Relaxed point defects in Y4MgS7 (C2/m)

Each is one defect in a periodic cell, named by the atoms that it adds and removes. Nearby atoms may have rearranged, and its site needn't be the most stable one. Unless it was free, the lattice is the bulk crystal's, which may come from another functional.

Mg in place of one Y atom (Mg11S70Y39, charge -1), relaxed in r2SCAN:
120
Lattice="-9.2888 1.9132 11.1422 12.5815 7.6528 0.0466 -3.2927 9.566 -11.1888" pbc="T T T"
Mg -3.302 9.564 -11.116
Y -0.088 9.563 -9.166
Y 6.313 15.323 -9.173
S 1.882 11.464 -8.862
S -4.361 9.564 -8.805
S -1.326 7.704 -7.202
S -1.328 11.424 -7.202
S 4.982 13.391 -7.182
S 4.968 17.216 -7.181
Mg -3.121 9.564 -6.586
Y 3.171 11.478 -6.543
Y 9.466 13.465 -6.537
Y 3.167 15.301 -6.54
S -4.778 7.674 -5.624
S 1.515 9.566 -5.554
S -4.785 11.457 -5.626
S 7.803 11.487 -5.562
S 1.49 13.383 -5.579
Y -6.412 9.564 -4.661
Y -0.214 7.676 -4.635
Y 6.132 9.578 -4.584
Y -0.218 11.454 -4.635
Y 6.152 13.423 -4.601
Y -0.178 15.293 -4.606
S -1.994 5.741 -3.974
S 4.322 7.651 -3.954
S -2.049 9.564 -4.023
S 4.321 11.493 -3.953
S -1.996 13.391 -3.974
S 4.311 15.309 -3.952
S 1.115 3.823 -2.284
S 1.108 7.645 -2.298
S -5.204 9.566 -2.291
S 1.109 11.483 -2.301
S -5.19 13.396 -2.294
S 7.397 13.386 -2.251
S 1.114 15.308 -2.286
S 7.402 9.559 -2.248
Y -3.272 7.664 -1.978
Y -3.272 11.471 -1.978
Y 3.031 5.739 -1.912
Y 9.325 7.653 -1.868
Y 3.019 9.567 -1.927
Y 9.313 11.48 -1.875
Y 3.033 13.396 -1.922
Y -3.272 15.304 -1.919
Y 3.039 17.227 -1.913
S -1.775 5.746 -0.576
S -1.772 9.566 -0.587
S -8.079 11.48 -0.56
S -1.775 13.386 -0.575
S 4.515 3.825 -0.529
S 4.522 7.654 -0.54
S 10.815 9.564 -0.503
S 4.52 11.477 -0.544
S 4.515 15.305 -0.53
S -1.767 17.219 -0.55
Mg 0.006 3.826 -0.001
Mg -6.29 5.737 -0.011
Mg 6.299 5.737 0.047
Mg 0.001 7.651 -0.012
Mg -6.305 9.572 -0.007
Mg 6.302 9.563 0.044
Mg 0.003 11.481 -0.014
Mg -6.299 13.39 -0.005
Mg 0.008 15.304 -0.002
S -4.517 7.654 0.545
S -10.81 9.562 0.529
S -4.516 11.478 0.544
S 1.768 1.915 0.579
S -4.514 3.818 0.566
S 1.773 5.737 0.577
S 8.079 7.652 0.62
S 1.771 9.565 0.57
S 1.775 13.392 0.572
S -4.516 15.31 0.567
Y -3.03 5.738 1.917
Y 3.263 7.646 1.947
Y -9.331 7.669 1.929
Y -3.024 9.565 1.906
Y 3.263 11.484 1.944
Y -3.028 13.39 1.918
Y -2.974 1.89 1.972
Y 3.251 3.803 1.98
S -1.101 3.848 2.279
S -7.403 5.745 2.273
S 5.173 5.733 2.321
S -1.107 7.656 2.281
S -7.407 9.577 2.278
S 5.175 9.567 2.32
S -1.104 11.475 2.279
S -1.098 15.284 2.279
S -4.311 3.825 3.961
S 1.981 5.723 3.987
S -4.302 7.653 3.963
S 1.988 9.564 3.991
S -4.3 11.475 3.962
S 1.984 13.404 3.986
Y 0.175 3.75 4.606
Y -6.119 5.74 4.602
Y 0.171 7.638 4.61
Y -6.121 9.565 4.596
Y 6.462 9.564 4.648
Y 0.173 11.49 4.61
S -7.795 3.826 5.571
S -1.488 5.728 5.581
S -7.795 7.657 5.563
S 4.785 7.65 5.615
S -1.495 9.565 5.585
Y -3.141 3.796 6.545
Y -9.466 5.752 6.536
Y -3.156 7.639 6.56
Y 3.121 9.563 6.602
S -4.979 1.905 7.194
S -4.973 5.728 7.191
S 1.302 7.646 7.217
S 1.306 11.484 7.216
S -1.888 7.658 8.896
S 4.392 9.564 8.93
Y -6.256 3.817 9.238
